Relaxed structures from a DFT study of these cases:
- a Si dangling bond (backed by three N) with added S near the interface of SiO2 on Si3N4
- a Si dangling bond (backed by three N) near the interface of SiO2 on Si3N4

They can include metastable forms and reference structures, such as a clean host or a free molecule. Learned potentials proposed many of the starting structures, and made any amorphous part.

A periodic cell (H10N81O75SSi97, charge +1), relaxed in HSE06:
264
Lattice="11.3 0 0 0 11.3 0 0.0291 0.0511 25.4063" pbc="T T T"
O 6.296 10.165 0.139
Si 6.861 8.645 0.229
N 1.781 6.479 0.344
Si 3.211 9.746 0.3
O 10.492 10.601 0.325
O 9.008 5.905 0.359
N 10.716 7.886 0.435
Si 9.627 2.273 0.707
O 4.999 5.933 0.789
N 4.185 8.381 0.8
N 1.674 9.28 0.879
O 11.079 2.965 0.959
Si 1.151 2.044 1.067
Si 6.13 4.81 1.083
N 3.773 11.16 1.091
N 8.301 3.115 1.327
Si 3.482 3.849 1.331
Si 5.507 10.927 1.288
Si 10.004 6.633 1.399
N 6.272 1.048 1.644
O 2.548 2.568 1.699
N 5.09 3.528 1.737
N 9.264 0.889 1.84
N 6.617 7.981 1.815
Si 10.617 11.143 1.879
N 11.192 5.528 2.018
Si 1.515 6.147 1.963
Si 7.778 1.612 2.101
N 0.675 0.899 2.221
N 2.714 4.987 2.337
N 7.106 5.301 2.438
Si 5.022 8.43 2.356
Si 1.296 9.21 2.57
Si 5.518 2.171 2.735
Si 8.024 3.913 2.828
N 5.194 10.064 2.801
Si 7.383 6.948 2.936
N 9.14 7.138 2.884
H 10.267 9.07 2.919
N 10.978 9.791 2.86
Si 3.749 11.029 2.881
N 1.458 7.559 3.076
N 7.072 2.56 3.444
H 3.622 6.876 3.433
Si 10.968 4.639 3.467
N 2.372 10.197 3.519
N 4.301 1.273 3.635
N 0.861 3.444 3.749
N 4.382 7.495 3.666
Si 0.7 1.712 3.82
N 9.482 3.872 3.781
Si 2.368 4.249 3.833
H 9.733 1.939 4.113
N 10.455 1.324 4.455
Si 9.638 6.755 4.511
N 6.801 7.423 4.561
N 2.387 5.671 4.729
N 11.136 6.017 4.661
Si 1.326 6.93 4.709
N 1.947 1.161 4.904
N 3.424 3.534 4.979
Si 3.516 1.871 5.089
N 8.405 5.602 5.086
Si 5.219 7.227 5.131
Si 1.873 10.739 5.093
H 7.467 2.477 5.217
Si 9.004 4.093 5.481
N 0.305 10.457 5.686
Si 10.268 0.352 5.779
N 9.247 7.812 5.831
Si 3.3 4.99 5.934
Si 7.758 6.896 5.896
N 8.084 2.756 5.997
N 4.848 5.684 6
N 1.842 7.704 6.204
N 3.033 10.159 6.257
N 8.912 10.72 6.277
H 5.531 10.679 6.434
H 10.736 5.193 6.452
N 5.034 8.29 6.534
N 4.161 1.543 6.676
N 10.063 4.499 6.761
Si 3.332 8.538 6.788
Si 9.276 9.115 6.875
Si 4.254 11.143 6.968
N 10.708 0.909 7.329
N 2.27 5.159 7.358
Si 5.771 5.294 7.405
N 6.975 6.579 7.367
Si 0.335 10.683 7.385
Si 7.437 2.522 7.563
N 6.033 3.561 7.639
Si 1.837 6.788 7.707
N 7.668 9.187 7.712
Si 7.957 10.917 7.734
Si 6.301 8.158 7.817
N 6.786 0.899 7.915
N 10.745 9.311 7.945
Si 4.648 2.553 8.071
N 1.605 0.258 8.157
Si 10.186 3.841 8.264
N 3.148 7.691 8.32
Si 0.5 1.535 8.44
N 0.494 3.241 8.396
N 8.9 2.771 8.566
Si 1.954 4.086 8.631
N 4.193 10.861 8.698
N 4.886 5.545 8.83
N 3.211 3.049 8.864
N 0.566 6.936 8.91
Si 5.645 0.389 9.226
N 8.859 11.173 9.175
Si 0.23 8.616 9.274
Si 4.298 7.022 9.424
N 5.606 8.161 9.431
Si 2.575 10.984 9.428
Si 9.396 1.452 9.585
H 5.296 5.005 9.583
N 5.075 1.877 9.693
N 10.146 4.971 9.831
N 1.669 9.553 9.848
N 11.072 1.277 9.991
N 1.77 4.85 10.177
Si 0.406 5.831 10.242
S 8.874 6.224 10.192
N 6.455 10.664 10.278
Si 3.546 2.286 10.413
H 10 4.271 10.564
N 2.393 0.987 10.679
Si 8.039 11.18 10.671
Si 5.865 9.147 10.81
N 10.921 8.619 10.877
N 8.441 1.571 10.988
N 3.902 6.496 11.026
Si 0.647 0.844 11.386
Si 3.002 5.02 11.374
Si 1.184 9.195 11.457
N 3.674 3.451 11.71
Si 10.05 7.401 11.697
O 7.075 8.73 11.848
N 11.29 6.212 11.88
N 4.493 9.171 11.898
N 8.717 10.735 12.214
Si 3.805 7.638 12.311
N 0.94 10.651 12.27
N 2.074 8.014 12.385
Si 9.094 1.149 12.494
N 10.794 1.588 12.597
O 2.322 5.423 12.806
O 5.576 4.713 12.932
Si 1.248 6.62 12.986
Si 7.438 9.908 12.967
N 6.108 11.045 13.008
N 9.527 8.071 13.163
H 9.931 9.007 13.172
Si 4.528 3.493 13.266
Si 4.627 10.238 13.304
O 3.274 11.113 13.485
O 5.425 2.209 13.586
O 8.059 1.621 13.667
N 4.666 7.05 13.747
Si 1.719 10.732 13.79
Si 6.532 1.119 13.947
Si 5.989 5.926 13.917
O 7.444 6.684 13.86
Si 0.125 1.874 14.145
O 1.189 3.078 14.204
O 0.884 6.888 14.538
Si 8.402 7.875 14.46
O 0.94 0.555 14.604
O 3.604 3.691 14.617
N 7.58 9.386 14.601
O 1.565 9.416 14.675
N 4.868 9.542 14.879
O 10.26 2.141 15.201
Si 4.541 7.916 15.241
O 6.167 5.136 15.326
O 6.437 0.493 15.449
Si 2.249 3.267 15.435
Si 1.567 8.033 15.49
Si 6.313 10.16 15.618
O 3.084 7.629 15.851
O 9.169 7.699 15.861
O 2.423 1.851 16.247
O 5.675 7.399 16.299
O 1.555 4.353 16.463
Si 6.349 5.961 16.705
Si 10.253 1.979 16.805
O 10.541 5.786 16.821
O 0.84 8.249 16.897
O 8.761 1.552 17.162
Si 9.331 6.783 17.19
O 6.174 9.948 17.226
O 0.097 0.95 17.27
O 7.855 6.095 17.279
Si 1.701 0.887 17.392
Si 0.236 4.656 17.408
O 10.604 3.358 17.525
O 1.983 10.57 17.503
O 5.499 5.149 17.765
Si 1.23 9.255 18.125
O 4.69 2.808 18.381
Si 7.981 1.788 18.547
O 7.284 3.249 18.588
O 9.663 7.536 18.597
Si 5.846 10.767 18.601
O 4.397 0.172 18.733
O 6.851 0.693 18.685
O 2.277 1.575 18.738
Si 5.815 3.916 18.747
O 11.102 9.704 18.743
O 0.606 5.084 18.902
Si 3.845 1.646 19.132
O 2.104 8.396 19.208
Si 9.972 8.845 19.529
O 9.053 1.499 19.708
O 8.553 9.569 19.757
O 6.034 9.837 19.918
O 5.752 4.619 20.189
O 3.841 6.554 20.219
Si 0.749 4.961 20.505
Si 2.513 7.461 20.49
O 3.937 2.1 20.677
O 1.851 3.802 20.729
Si 7.367 9.839 20.844
O 1.32 6.432 20.928
O 10.584 8.732 21.041
Si 4.844 5.604 21.091
Si 8.968 0.985 21.239
O 10.662 4.535 21.286
Si 3.143 3.231 21.514
O 7.664 11.32 21.482
O 10.234 0.051 21.597
O 2.885 8.447 21.73
O 8.966 2.398 22.034
O 4.001 4.53 21.969
O 5.792 6.528 21.987
O 7.264 8.708 21.998
Si 10.83 9.946 22.121
O 1.109 10.249 22.342
Si 10.042 3.546 22.455
O 2.66 2.452 22.819
Si 6.809 7.406 22.87
O 11.281 2.683 23.008
Si 2.183 9.211 22.958
O 8.087 6.493 23.282
O 10.131 9.464 23.494
Si 1.407 2.942 23.678
O 9.322 4.33 23.682
O 1.453 4.619 23.748
O 1.272 8.157 23.795
O 3.669 6.551 24.012
O 3.203 9.848 24.058
Si 8.331 5.366 24.43
N 6.106 7.8 24.385
Si 2.534 5.509 24.581
H 9.523 1.849 24.741
O 1.503 1.902 24.92
O 6.927 4.765 25.027
Si 4.704 7.174 25.128
Si 9.953 9.282 25.081
O 3.35 4.247 25.192
Si 1.07 8.003 25.382
O 8.436 8.902 25.354

A periodic cell (H10N81O75SSi97, net moment 1 μB), relaxed in HSE06:
264
Lattice="11.3 0 0 0 11.3 0 0.0291 0.0511 25.4063" pbc="T T T"
O 6.302 10.154 0.14
Si 6.866 8.633 0.241
N 1.79 6.478 0.35
Si 3.216 9.735 0.307
O 10.495 10.595 0.326
O 9.011 5.904 0.358
N 10.718 7.876 0.435
Si 9.631 2.263 0.701
O 5.001 5.926 0.789
N 4.192 8.373 0.811
N 1.677 9.274 0.878
O 11.082 2.958 0.95
Si 1.153 2.036 1.064
Si 6.133 4.803 1.082
N 3.779 11.151 1.089
N 8.301 3.106 1.306
Si 3.482 3.842 1.329
Si 5.51 10.918 1.287
Si 10.009 6.623 1.408
N 6.271 1.044 1.629
O 2.556 2.554 1.682
N 5.092 3.52 1.727
N 9.265 0.881 1.832
N 6.625 7.971 1.825
Si 10.621 11.137 1.883
N 11.202 5.517 2.008
Si 1.522 6.142 1.97
Si 7.777 1.606 2.087
N 0.678 0.891 2.215
N 2.715 4.973 2.338
N 7.112 5.291 2.43
Si 5.031 8.423 2.372
Si 1.303 9.201 2.574
Si 5.519 2.164 2.727
Si 8.034 3.904 2.815
N 5.203 10.061 2.801
Si 7.392 6.933 2.949
N 9.147 7.12 2.892
H 10.271 9.064 2.94
N 10.983 9.781 2.853
Si 3.755 11.026 2.883
N 1.47 7.551 3.078
N 7.074 2.555 3.422
Si 10.977 4.626 3.461
H 3.618 6.892 3.46
N 2.382 10.19 3.511
N 4.306 1.271 3.631
N 0.872 3.43 3.74
N 4.399 7.49 3.681
Si 0.707 1.698 3.827
N 9.49 3.855 3.752
Si 2.376 4.242 3.845
H 9.734 1.895 4.116
N 10.465 1.288 4.45
Si 9.649 6.728 4.526
N 11.153 6.004 4.644
N 6.815 7.393 4.571
N 2.406 5.668 4.729
Si 1.338 6.922 4.721
N 1.958 1.144 4.9
N 3.427 3.526 4.988
Si 3.523 1.863 5.101
N 8.424 5.569 5.098
Si 1.89 10.72 5.097
H 7.431 2.472 5.206
Si 5.234 7.208 5.152
Si 9.025 4.046 5.468
N 0.323 10.413 5.672
Si 10.283 0.308 5.777
N 9.257 7.786 5.838
Si 7.775 6.863 5.911
N 8.072 2.726 5.967
Si 3.305 4.988 5.953
N 4.863 5.665 6.01
N 1.849 7.696 6.209
N 3.065 10.142 6.237
N 8.92 10.684 6.267
H 10.813 5.07 6.394
H 5.549 10.667 6.422
N 5.05 8.273 6.547
N 4.177 1.533 6.677
N 10.144 4.368 6.686
Si 3.345 8.522 6.793
Si 9.284 9.085 6.891
Si 4.276 11.13 6.966
N 10.728 0.847 7.318
N 2.282 5.165 7.365
Si 5.788 5.277 7.423
N 6.989 6.563 7.379
Si 0.349 10.632 7.379
Si 7.47 2.498 7.554
N 6.063 3.548 7.646
Si 1.826 6.786 7.733
N 7.674 9.17 7.713
Si 7.97 10.897 7.732
Si 6.316 8.139 7.841
N 6.796 0.877 7.91
N 10.751 9.278 7.948
N 1.63 0.202 8.135
Si 4.679 2.547 8.079
Si 10.254 3.797 8.247
N 0.585 3.157 8.262
N 3.155 7.688 8.321
Si 0.537 1.491 8.404
N 8.938 2.712 8.506
Si 1.963 4.062 8.625
N 4.212 10.847 8.693
N 4.904 5.548 8.843
N 3.265 3.079 8.871
N 0.569 6.933 8.926
Si 5.662 0.374 9.226
N 8.873 11.151 9.172
Si 0.228 8.594 9.298
Si 4.294 7.02 9.432
N 5.598 8.165 9.448
Si 2.591 10.965 9.426
Si 9.417 1.439 9.563
N 10.231 4.84 9.635
H 5.305 5.011 9.603
N 5.096 1.861 9.7
N 1.688 9.543 9.856
N 11.095 1.261 9.962
N 1.732 4.834 10.158
Si 0.275 5.744 10.205
N 6.466 10.653 10.288
Si 3.566 2.295 10.408
H 9.641 4.456 10.364
S 8.419 6.709 10.575
N 2.41 0.991 10.659
Si 8.053 11.174 10.665
Si 5.858 9.149 10.83
N 10.921 8.665 10.899
N 8.453 1.569 10.962
N 3.873 6.499 11.027
Si 2.948 5.024 11.346
Si 0.658 0.853 11.363
Si 1.183 9.206 11.459
N 3.674 3.471 11.704
Si 9.977 7.497 11.736
N 11.2 6.24 11.84
O 7.031 8.751 11.92
N 4.469 9.181 11.904
N 8.709 10.753 12.22
Si 3.774 7.641 12.311
N 0.957 10.673 12.266
N 2.051 8.017 12.398
Si 9.089 1.165 12.476
N 10.793 1.591 12.583
O 2.257 5.42 12.776
O 5.594 4.742 12.933
Si 1.175 6.617 12.936
Si 7.44 9.942 12.993
N 6.095 11.068 13.023
Si 4.528 3.532 13.25
N 9.586 8.15 13.271
Si 4.62 10.247 13.307
H 10.112 9.007 13.406
O 3.273 11.127 13.511
O 5.417 2.244 13.588
O 8.048 1.641 13.651
N 4.663 7.062 13.745
Si 1.713 10.747 13.787
Si 6.519 1.149 13.944
Si 6.007 5.962 13.912
O 7.448 6.753 13.919
Si 0.117 1.88 14.126
O 1.174 3.09 14.2
O 0.853 6.889 14.511
Si 8.417 7.942 14.507
O 0.937 0.571 14.609
O 3.594 3.725 14.606
N 7.583 9.448 14.639
O 1.53 9.432 14.673
N 4.863 9.553 14.888
O 10.249 2.14 15.188
Si 4.53 7.927 15.236
O 6.178 5.158 15.321
Si 2.242 3.291 15.416
O 6.411 0.536 15.457
Si 1.544 8.03 15.454
Si 6.3 10.198 15.62
O 3.063 7.639 15.825
O 9.142 7.77 15.938
O 2.422 1.878 16.244
O 5.643 7.407 16.321
O 1.539 4.37 16.453
Si 6.339 5.976 16.702
Si 10.245 1.987 16.789
O 10.519 5.806 16.826
O 0.836 8.249 16.879
O 8.758 1.549 17.166
Si 9.313 6.802 17.218
O 6.167 9.976 17.232
O 0.094 0.971 17.271
O 7.838 6.11 17.303
Si 1.698 0.903 17.375
Si 0.217 4.669 17.39
O 10.581 3.374 17.503
O 1.974 10.582 17.49
O 5.494 5.143 17.755
Si 1.226 9.258 18.099
O 4.697 2.806 18.384
Si 7.984 1.793 18.551
O 7.29 3.256 18.595
O 9.662 7.521 18.642
Si 5.846 10.778 18.61
O 6.848 0.706 18.709
O 2.278 1.58 18.73
Si 5.818 3.92 18.741
O 11.101 9.699 18.734
O 4.394 0.174 18.752
O 0.593 5.08 18.891
Si 3.841 1.651 19.131
O 2.103 8.405 19.192
Si 9.981 8.848 19.539
O 9.059 1.5 19.711
O 8.564 9.578 19.772
O 6.041 9.842 19.924
O 5.752 4.629 20.183
O 3.84 6.566 20.212
Si 0.741 4.967 20.491
Si 2.507 7.471 20.474
O 3.928 2.11 20.676
O 1.845 3.811 20.724
O 1.315 6.439 20.909
Si 7.373 9.844 20.852
O 10.602 8.745 21.048
Si 4.842 5.615 21.082
Si 8.973 0.989 21.242
O 10.658 4.543 21.281
Si 3.137 3.243 21.51
O 7.669 11.325 21.491
O 10.24 0.059 21.609
O 2.873 8.452 21.722
O 8.967 2.405 22.033
O 3.997 4.542 21.96
O 5.791 6.538 21.982
O 7.265 8.712 22.005
Si 10.837 9.954 22.134
O 1.114 10.258 22.364
Si 10.043 3.553 22.453
O 2.661 2.465 22.817
Si 6.808 7.407 22.874
O 11.286 2.691 22.997
Si 2.184 9.205 22.964
O 8.086 6.491 23.279
O 10.131 9.462 23.498
Si 1.407 2.947 23.68
O 9.325 4.334 23.68
O 1.453 4.625 23.75
O 1.272 8.149 23.796
O 3.673 6.55 24.014
O 3.213 9.83 24.062
Si 8.332 5.367 24.432
N 6.109 7.793 24.391
Si 2.537 5.51 24.586
H 9.535 1.838 24.734
O 1.499 1.898 24.912
O 6.926 4.766 25.021
Si 4.706 7.17 25.136
Si 9.957 9.274 25.088
O 3.35 4.243 25.189
Si 1.073 7.997 25.387
O 8.439 8.892 25.353

A periodic cell (H10N81O75SSi97, charge -1), relaxed in HSE06:
264
Lattice="11.3 0 0 0 11.3 0 0.0291 0.0511 25.4063" pbc="T T T"
O 6.304 10.143 0.143
Si 6.867 8.623 0.251
Si 3.217 9.725 0.315
O 10.495 10.586 0.325
O 9.01 5.902 0.361
N 1.794 6.474 0.356
N 10.717 7.866 0.437
Si 9.632 2.252 0.696
O 4.999 5.919 0.79
N 4.195 8.366 0.82
O 11.082 2.949 0.942
N 1.676 9.266 0.88
Si 1.152 2.026 1.063
Si 6.131 4.796 1.084
N 3.78 11.142 1.089
N 8.299 3.097 1.289
Si 3.479 3.834 1.33
Si 5.509 10.908 1.288
Si 10.009 6.614 1.419
N 6.267 1.038 1.616
O 2.559 2.541 1.671
N 5.09 3.513 1.72
N 9.262 0.873 1.824
N 6.628 7.962 1.832
Si 10.621 11.13 1.886
N 11.205 5.507 2.005
Si 1.524 6.134 1.979
Si 7.773 1.6 2.075
N 0.678 0.883 2.211
N 2.713 4.96 2.339
N 7.115 5.282 2.425
Si 5.036 8.415 2.387
Si 1.306 9.193 2.58
Si 5.517 2.156 2.721
Si 8.037 3.894 2.804
N 10.984 9.771 2.848
N 5.208 10.057 2.801
N 9.15 7.104 2.902
Si 3.758 11.022 2.888
Si 7.396 6.92 2.962
H 10.272 9.059 2.96
N 1.475 7.543 3.08
N 7.073 2.548 3.403
Si 10.979 4.616 3.462
H 3.614 6.901 3.482
N 2.387 10.183 3.507
N 4.308 1.268 3.629
N 0.874 3.417 3.734
N 9.49 3.844 3.733
N 4.408 7.483 3.694
Si 0.709 1.685 3.834
Si 2.378 4.233 3.853
H 9.73 1.861 4.122
N 10.469 1.257 4.445
Si 9.654 6.712 4.546
N 11.161 5.993 4.638
N 6.822 7.368 4.577
N 2.414 5.661 4.727
Si 1.343 6.914 4.732
N 1.964 1.13 4.896
N 3.425 3.518 4.994
Si 3.525 1.855 5.114
N 8.44 5.548 5.117
Si 1.9 10.705 5.104
H 7.395 2.471 5.196
Si 5.242 7.195 5.173
Si 9.03 4.011 5.458
N 0.336 10.382 5.664
Si 10.296 0.279 5.782
N 9.261 7.772 5.846
N 8.051 2.707 5.945
Si 7.782 6.844 5.926
Si 3.302 4.984 5.967
N 4.865 5.649 6.02
N 1.852 7.69 6.21
N 3.085 10.13 6.226
N 8.928 10.664 6.268
H 10.868 4.965 6.358
H 5.558 10.658 6.416
N 10.2 4.257 6.629
N 5.059 8.263 6.555
N 4.186 1.523 6.679
Si 3.353 8.51 6.797
Si 9.288 9.067 6.915
Si 4.289 11.119 6.971
N 10.754 0.814 7.31
N 2.277 5.164 7.368
Si 5.791 5.266 7.441
N 6.988 6.551 7.384
Si 0.362 10.596 7.379
Si 7.48 2.476 7.545
N 6.076 3.537 7.651
N 7.671 9.163 7.707
Si 7.977 10.887 7.737
Si 1.816 6.786 7.751
N 6.794 0.861 7.909
Si 6.325 8.127 7.871
N 10.757 9.258 7.953
N 1.648 0.159 8.13
Si 4.699 2.536 8.092
N 0.647 3.097 8.217
Si 10.309 3.727 8.219
N 3.157 7.682 8.317
Si 0.561 1.449 8.404
N 8.954 2.666 8.456
Si 1.974 4.048 8.627
N 4.223 10.839 8.694
N 3.298 3.092 8.877
N 4.909 5.551 8.857
N 0.582 6.94 8.946
Si 5.673 0.356 9.238
N 8.882 11.143 9.172
Si 0.218 8.583 9.328
Si 4.289 7.024 9.441
Si 2.603 10.945 9.437
N 5.578 8.177 9.458
Si 9.417 1.442 9.566
N 10.319 4.702 9.586
H 5.332 5.038 9.624
N 5.107 1.845 9.711
H 9.416 5.122 9.848
N 1.704 9.536 9.874
N 11.098 1.241 9.955
N 1.729 4.817 10.151
Si 0.242 5.706 10.197
N 6.479 10.634 10.298
Si 3.577 2.298 10.41
S 8.424 6.87 10.462
N 2.415 0.997 10.649
Si 8.067 11.155 10.666
N 10.928 8.691 10.922
Si 5.864 9.134 10.858
N 8.444 1.56 10.954
N 3.852 6.512 11.032
Si 2.929 5.031 11.344
Si 0.659 0.856 11.36
Si 1.177 9.213 11.473
N 3.674 3.479 11.708
Si 9.903 7.496 11.671
N 11.185 6.253 11.818
N 4.44 9.205 11.903
O 6.954 8.781 12.028
N 8.702 10.765 12.235
Si 3.753 7.66 12.315
N 0.967 10.692 12.274
N 2.04 8.031 12.427
Si 9.078 1.179 12.47
N 10.785 1.595 12.581
O 2.238 5.429 12.773
O 5.589 4.767 12.93
Si 1.14 6.623 12.915
Si 7.428 9.978 13.022
N 6.081 11.106 13.046
Si 4.524 3.56 13.25
N 9.593 8.145 13.265
Si 4.615 10.262 13.309
H 10.158 8.974 13.407
O 3.268 11.14 13.543
O 5.416 2.284 13.625
O 8.043 1.661 13.654
N 4.656 7.079 13.747
Si 1.705 10.76 13.796
Si 6.007 5.989 13.903
Si 6.512 1.179 13.962
O 7.44 6.781 13.962
Si 0.106 1.889 14.119
O 1.16 3.102 14.204
O 0.841 6.888 14.509
Si 8.434 7.973 14.495
O 0.931 0.588 14.62
O 3.582 3.751 14.607
O 1.501 9.453 14.691
N 7.6 9.487 14.667
N 4.87 9.568 14.895
O 10.242 2.149 15.191
Si 4.525 7.943 15.233
O 6.158 5.172 15.316
Si 2.234 3.306 15.408
Si 1.531 8.033 15.438
O 6.41 0.562 15.479
Si 6.306 10.219 15.623
O 3.054 7.662 15.82
O 9.146 7.802 15.945
O 2.422 1.895 16.246
O 5.62 7.418 16.339
O 1.528 4.377 16.458
Si 6.331 5.992 16.69
Si 10.242 1.995 16.786
O 10.508 5.816 16.829
O 0.834 8.246 16.879
O 8.76 1.546 17.176
Si 9.305 6.821 17.206
O 6.171 9.99 17.241
O 0.093 0.986 17.28
O 7.831 6.127 17.296
Si 1.698 0.914 17.366
Si 0.204 4.678 17.385
O 10.566 3.383 17.507
O 1.971 10.592 17.491
O 5.503 5.149 17.756
Si 1.225 9.261 18.087
O 4.706 2.81 18.387
Si 7.989 1.795 18.558
O 7.299 3.26 18.607
O 9.655 7.526 18.645
Si 5.849 10.784 18.614
O 6.848 0.715 18.735
O 2.281 1.586 18.726
Si 5.826 3.927 18.738
O 11.102 9.703 18.735
O 4.396 0.178 18.762
O 0.583 5.084 18.891
Si 3.843 1.658 19.128
O 2.1 8.414 19.193
Si 9.982 8.85 19.536
O 9.064 1.501 19.721
O 8.568 9.586 19.781
O 6.041 9.848 19.932
O 5.752 4.634 20.184
O 3.838 6.572 20.21
Si 0.735 4.972 20.487
Si 2.504 7.477 20.469
O 3.925 2.118 20.674
O 1.838 3.815 20.725
O 1.313 6.442 20.906
Si 7.373 9.846 20.857
O 10.604 8.746 21.047
Si 4.841 5.621 21.079
Si 8.975 0.988 21.25
O 10.653 4.548 21.283
Si 3.133 3.25 21.507
O 7.671 11.326 21.504
O 10.241 0.059 21.622
O 2.869 8.45 21.724
O 8.967 2.405 22.04
O 3.992 4.549 21.956
O 5.789 6.541 21.982
O 7.264 8.713 22.011
Si 10.835 9.949 22.139
O 1.113 10.253 22.375
Si 10.043 3.556 22.455
O 2.661 2.471 22.816
Si 6.807 7.407 22.879
O 11.288 2.693 22.994
Si 2.182 9.197 22.971
O 8.085 6.488 23.28
O 10.129 9.451 23.5
Si 1.407 2.948 23.683
O 9.325 4.336 23.681
O 1.451 4.626 23.753
O 1.27 8.14 23.8
O 3.673 6.548 24.017
O 3.215 9.818 24.067
Si 8.331 5.366 24.437
N 6.109 7.787 24.397
Si 2.537 5.508 24.592
H 9.542 1.826 24.728
O 1.497 1.892 24.907
O 6.923 4.766 25.018
Si 4.705 7.166 25.143
Si 9.957 9.265 25.093
O 3.349 4.239 25.188
Si 1.072 7.99 25.393
O 8.438 8.883 25.354
